Relaxed structures: Fm-3m LiBr(110) on P-43m Cu3TaS4(110)

2 cells of LiBr(110) on 1 of Cu3TaS4(110), with [001] along [001]; the film is strained by +0.1% and +0.1% in the plane and +0.1% along its normal. The learned potential PET-MAD placed the film on the substrate, for up to three pairs of terminations. DFT then relaxed up to 6 Å on each side of the interface, with the rest of the substrate held and the rest of the film rigid, and the same atoms of each slab alone.

The interface (20 Br, 15 Cu, 20 Li, 20 S and 5 Ta atoms), relaxed in r2SCAN+rVV10:
80
Lattice="5.4481 0 0 0 7.7047 0 0 0 51.84" pbc="T T F"
S 4.171 4.212 6.736
Cu 2.97 6 7.187
S 1.366 2.035 8.595
Cu 0.016 3.923 8.649
Ta 2.741 3.852 8.551
S 1.402 5.798 8.736
Cu 2.653 1.918 10.512
S 4.036 3.804 10.467
Cu 2.778 5.724 10.588
S 4.054 7.703 10.586
Cu 0 0 12.466
Ta 2.724 0 12.466
S 1.391 1.885 12.466
S 1.391 5.819 12.466
S 4.057 0 14.351
Cu 2.724 1.926 14.392
S 4.057 3.852 14.433
Cu 2.724 5.779 14.392
S 1.391 1.967 16.318
Cu 0 3.852 16.318
Ta 2.724 3.852 16.318
S 1.391 5.738 16.318
Cu 2.724 1.926 18.244
S 4.057 3.852 18.203
Cu 2.724 5.779 18.244
S 4.057 0 18.285
Cu 0 0 20.17
Ta 2.724 0 20.17
S 1.391 1.885 20.17
S 1.391 5.819 20.17
Cu 2.778 5.734 22.049
Cu 2.689 1.926 22.118
S 4.067 3.82 22.135
S 4.059 7.704 22.052
S 1.403 5.751 23.91
S 1.425 2.03 24.048
Cu 0.045 3.897 23.954
Ta 2.772 3.87 24.055
S 4.17 4.255 25.891
Cu 2.453 5.722 25.896
Br 1.575 6.759 27.777
Br 1.507 2.828 27.926
Li 4.247 2.862 27.943
Li 4.364 6.512 27.998
Br 4.293 0.851 29.687
Li 1.586 1.052 29.724
Li 1.563 4.678 29.67
Br 4.279 4.744 29.788
Br 1.562 6.687 31.641
Br 1.569 2.828 31.716
Li 4.299 2.81 31.716
Li 4.284 6.69 31.695
Li 1.569 0.903 33.596
Br 4.293 0.903 33.596
Li 1.569 4.755 33.596
Br 4.293 4.755 33.596
Br 1.569 2.829 35.522
Li 4.293 2.829 35.522
Br 1.569 6.681 35.522
Li 4.293 6.681 35.522
Li 1.569 0.903 37.447
Br 4.293 0.903 37.447
Li 1.569 4.755 37.447
Br 4.293 4.755 37.447
Br 1.569 2.829 39.373
Li 4.293 2.829 39.373
Br 1.569 6.681 39.373
Li 4.293 6.681 39.373
Li 1.567 0.908 41.193
Li 1.567 4.76 41.193
Br 4.293 0.899 41.28
Br 4.293 4.752 41.28
Br 1.57 2.831 43.167
Br 1.57 6.683 43.167
Li 4.296 2.836 43.394
Li 4.296 6.689 43.394
Li 1.568 0.905 44.786
Li 1.568 4.758 44.786
Br 4.291 0.906 45.163
Br 4.291 4.758 45.163

The strained slab of Fm-3m LiBr(110) alone (20 Br and 20 Li atoms), relaxed in r2SCAN+rVV10:
40
Lattice="5.4481 0 0 0 7.7047 0 0 0 30.72" pbc="T T F"
Br 1.578 2.834 6.683
Br 1.578 6.686 6.683
Li 4.299 2.836 7.056
Li 4.299 6.688 7.056
Li 1.577 0.911 8.454
Li 1.577 4.763 8.454
Br 4.301 0.91 8.679
Br 4.301 4.762 8.679
Br 1.576 2.833 10.562
Li 4.301 2.84 10.643
Br 1.576 6.686 10.562
Li 4.301 6.692 10.643
Li 1.578 0.91 12.47
Br 4.302 0.91 12.47
Li 1.578 4.762 12.47
Br 4.302 4.762 12.47
Br 1.578 2.836 14.395
Li 4.302 2.836 14.395
Br 1.578 6.688 14.395
Li 4.302 6.688 14.395
Li 1.578 0.91 16.321
Br 4.302 0.91 16.321
Li 1.578 4.762 16.321
Br 4.302 4.762 16.321
Br 1.578 2.836 18.247
Li 4.302 2.836 18.247
Br 1.578 6.688 18.247
Li 4.302 6.688 18.247
Li 1.576 0.915 20.067
Li 1.576 4.767 20.067
Br 4.302 0.906 20.153
Br 4.302 4.759 20.153
Br 1.579 2.838 22.04
Br 1.579 6.69 22.04
Li 4.304 2.843 22.267
Li 4.304 6.696 22.267
Li 1.577 0.912 23.66
Li 1.577 4.764 23.66
Br 4.3 0.913 24.037
Br 4.3 4.765 24.037
